Relaxed crystal structures

YCrGeO5 (Pbam), relaxed in r2SCAN+U:
{"group": "Pbam", "cell": {"a": 7.365, "b": 8.424, "c": 5.688}, "sites": [["Y", "4g", 0.1447, 0.3259, 0], ["Cr", "4e", 0, 0, 0.2522], ["Ge", "4h", 0.1136, 0.644, 0.5], ["O", "4f", 0, 0.5, 0.2872], ["O", "4g", 0.1693, 0.0556, 0], ["O", "4h", 0.1622, 0.0768, 0.5], ["O", "8i", 0.1056, 0.783, 0.252]]}

Ba2CrO4 (Pnma), relaxed in r2SCAN+U:
{"group": "Pnma", "cell": {"a": 7.637, "b": 5.9, "c": 10.526}, "sites": [["Ba", "4c", 0.6506, 0.25, 0.4262], ["Ba", "4c", 0.9942, 0.25, 0.6961], ["Cr", "4c", 0.2184, 0.25, 0.4217], ["O", "4c", -0.0107, 0.25, 0.4197], ["O", "4c", 0.3112, 0.25, 0.5783], ["O", "8d", 0.3085, 0.0046, 0.352]]}

Ba3CrO5 (P4/ncc), relaxed in r2SCAN+U:
{"group": "P4/ncc", "origin": 2, "cell": {"a": 7.296, "c": 11.764}, "sites": [["Ba", "8f", 0.5685, 0.4315, 0.25], ["Ba", "4c", 0.25, 0.25, 0.4976], ["Cr", "4b", 0.75, 0.25, 0], ["O", "4c", 0.25, 0.25, 0.2733], ["O", "16g", 0.3997, 0.6308, 0.4074]]}

LaCrO4 (P21/c), relaxed in r2SCAN+U:
{"group": "P2_1/n", "cell": {"a": 7.068, "b": 7.224, "c": 6.687, "beta": 105.35}, "sites": [["La", "4e", 0.2818, 0.1566, 0.1025], ["Cr", "4e", 0.3039, 0.1659, 0.6139], ["O", "4e", 0.2457, 0.9996, 0.4266], ["O", "4e", 0.3919, 0.339, 0.4924], ["O", "4e", 0.4858, 0.1146, 0.8278], ["O", "4e", 0.1212, 0.2104, 0.7263]]}

Ba3Cr2O8 (C2/c), relaxed in r2SCAN+U:
{"group": "C2/c", "cell": {"a": 9.946, "b": 5.758, "c": 14.642, "beta": 103.29}, "sites": [["Ba", "4e", 0, 0.2733, 0.25], ["Ba", "8f", 0.1032, 0.2503, 0.5589], ["Cr", "8f", 0.2034, 0.2523, 0.8601], ["O", "8f", 0.1636, 0.2889, 0.7431], ["O", "8f", 0.3782, 0.2458, 0.902], ["O", "8f", 0.138, 0.49, 0.905], ["O", "8f", 0.137, 0.0078, 0.8977]]}

La2CrO6 (C2/c), relaxed in r2SCAN+U:
{"group": "C2/c", "cell": {"a": 14.447, "b": 4.4, "c": 8.448, "beta": 107.27}, "sites": [["La", "8f", 0.1696, 0.492, 0.0847], ["Cr", "4e", 0, 0.0414, 0.25], ["O", "8f", 0.2436, -0.021, 0.1219], ["O", "8f", 0.9986, 0.2629, 0.0927], ["O", "8f", 0.0977, 0.832, 0.2974]]}

Ac2CrO6 (C2/c), relaxed in r2SCAN+U:
{"group": "C2/c", "cell": {"a": 15.044, "b": 4.475, "c": 8.674, "beta": 106.88}, "sites": [["Ac", "8f", 0.167, 0.4921, 0.0836], ["Cr", "4e", 0, 0.0433, 0.25], ["O", "8f", 0.245, 0.9838, 0.1224], ["O", "8f", 0.9984, 0.2606, 0.0962], ["O", "8f", 0.094, 0.838, 0.2946]]}

BaCr2Si2O7 (Pnma), relaxed in r2SCAN+U:
{"group": "Pnma", "cell": {"a": 6.89, "b": 13.476, "c": 7.038}, "sites": [["Ba", "4c", 0.0077, 0.25, 0.4643], ["Cr", "8d", 0.2722, 0.0023, 0.2166], ["Si", "8d", 0.4994, 0.1383, 0.5189], ["O", "4c", 0.3996, 0.25, 0.5032], ["O", "8d", 0.6665, 0.1349, 0.3573], ["O", "8d", 0.5781, 0.1224, 0.7325], ["O", "8d", 0.3228, 0.0606, 0.4737]]}

AcCrO4 (P21/c), relaxed in r2SCAN+U:
{"group": "P2_1/n", "cell": {"a": 7.204, "b": 7.407, "c": 6.839, "beta": 104.64}, "sites": [["Ac", "4e", 0.2814, 0.1584, 0.1025], ["Cr", "4e", 0.3055, 0.1663, 0.6123], ["O", "4e", 0.2455, 0.0033, 0.4322], ["O", "4e", 0.3902, 0.3345, 0.4875], ["O", "4e", 0.4842, 0.1167, 0.8191], ["O", "4e", 0.1257, 0.2136, 0.7213]]}

La3YCr4O16 (P1), relaxed in r2SCAN+U:
{"group": "P1", "cell": {"a": 6.97, "b": 7.152, "c": 6.665, "alpha": 88.82, "beta": 105.19, "gamma": 90.31}, "sites": [["Y", "1a", 0.2833, 0.1388, 0.0751], ["La", "1a", 0.2185, 0.6601, 0.3943], ["La", "1a", 0.7238, 0.8389, 0.897], ["La", "1a", 0.7788, 0.3434, 0.6061], ["Cr", "1a", 0.3039, 0.1676, 0.6065], ["Cr", "1a", 0.1992, 0.6535, 0.888], ["Cr", "1a", 0.6947, 0.841, 0.383], ["Cr", "1a", 0.8026, 0.3245, 0.1212], ["O", "1a", 0.2548, 1.0139, 0.4059], ["O", "1a", 0.2526, 0.4763, 0.0693], ["O", "1a", 0.7559, 0.0017, 0.5738], ["O", "1a", 0.7459, 0.4946, 0.9317], ["O", "1a", 0.3947, 0.3584, 0.5154], ["O", "1a", 0.1199, 0.8324, 0.0121], ["O", "1a", 0.6079, 0.6628, 0.5051], ["O", "1a", 0.9089, 0.1559, 1.0097], ["O", "1a", 0.4853, 0.1075, 0.8245], ["O", "1a", 0.012, 0.6161, 0.6744], ["O", "1a", 0.5107, 0.8876, 0.1663], ["O", "1a", 0.9748, 0.3889, 0.3388], ["O", "1a", 0.1197, 0.1948, 0.7277], ["O", "1a", 0.3826, 0.7048, 0.7737], ["O", "1a", 0.8814, 0.7956, 0.2736], ["O", "1a", 0.6086, 0.2738, 0.2214]]}

La3YCr4O16 (P-4m2), relaxed in r2SCAN+U:
{"group": "P-4m2", "cell": {"a": 7.353, "c": 6.446}, "sites": [["Y", "1a", 0, 0, 0], ["La", "1c", 0.5, 0.5, 0.5], ["La", "2g", 0, 0.5, 0.2531], ["Cr", "1d", 0, 0, 0.5], ["Cr", "1b", 0.5, 0.5, 0], ["Cr", "2g", 0, 0.5, 0.7562], ["O", "4j", 0.1724, 0, 0.676], ["O", "4k", 0.6759, 0.5, 0.1693], ["O", "4j", 0.3186, 0, 0.0786], ["O", "4k", 0.1752, 0.5, 0.586]]}

La3YCr4O16 (P-4), relaxed in r2SCAN+U:
{"group": "P-4", "cell": {"a": 5.137, "c": 11.784}, "sites": [["Y", "1b", 0, 0, 0.5], ["La", "1c", 0.5, 0.5, 0], ["La", "2g", 0, 0.5, 0.7453], ["Cr", "1a", 0, 0, 0], ["Cr", "1d", 0.5, 0.5, 0.5], ["Cr", "2g", 0, 0.5, 0.2606], ["O", "4h", 0.2539, 0.1233, 0.0754], ["O", "4h", 0.7493, 0.6453, 0.5722], ["O", "4h", 0.8734, 0.7583, 0.3341], ["O", "4h", 0.3794, 0.2489, 0.8186]]}

La3YCr4O16 (P1), relaxed in r2SCAN+U:
{"group": "P1", "cell": {"a": 6.102, "b": 6.133, "c": 9.776, "alpha": 83.74, "beta": 84.09, "gamma": 73.97}, "sites": [["La", "1a", 0, 0, 0], ["La", "1a", 0.1236, 0.125, 0.3769], ["La", "1a", 0.6244, 0.625, 0.8724], ["Y", "1a", 0.4984, 0.4997, 0.4996], ["Cr", "1a", 0.2546, 0.2551, 0.7452], ["Cr", "1a", 0.378, 0.3786, 0.1299], ["Cr", "1a", 0.7435, 0.7444, 0.2544], ["Cr", "1a", 0.8709, 0.8709, 0.6196], ["O", "1a", 0.1401, 0.7783, 0.5443], ["O", "1a", 0.2032, 0.2068, 0.1256], ["O", "1a", 0.2501, 0.2581, 0.5722], ["O", "1a", 0.2833, 0.6353, 0.041], ["O", "1a", 0.3463, 0.9968, 0.8331], ["O", "1a", 0.3845, 0.3838, 0.3025], ["O", "1a", 0.4312, 0.426, 0.7442], ["O", "1a", 0.4813, 0.8293, 0.3392], ["O", "1a", 0.6364, 0.2847, 0.0427], ["O", "1a", 0.6892, 0.7067, 0.6126], ["O", "1a", 0.7402, 0.7457, 0.0808], ["O", "1a", 0.7693, 0.1335, 0.5368], ["O", "1a", 0.8306, 0.4852, 0.3426], ["O", "1a", 0.8842, 0.8695, 0.7926], ["O", "1a", 0.9201, 0.9139, 0.2567], ["O", "1a", 0.9927, 0.3428, 0.8297]]}
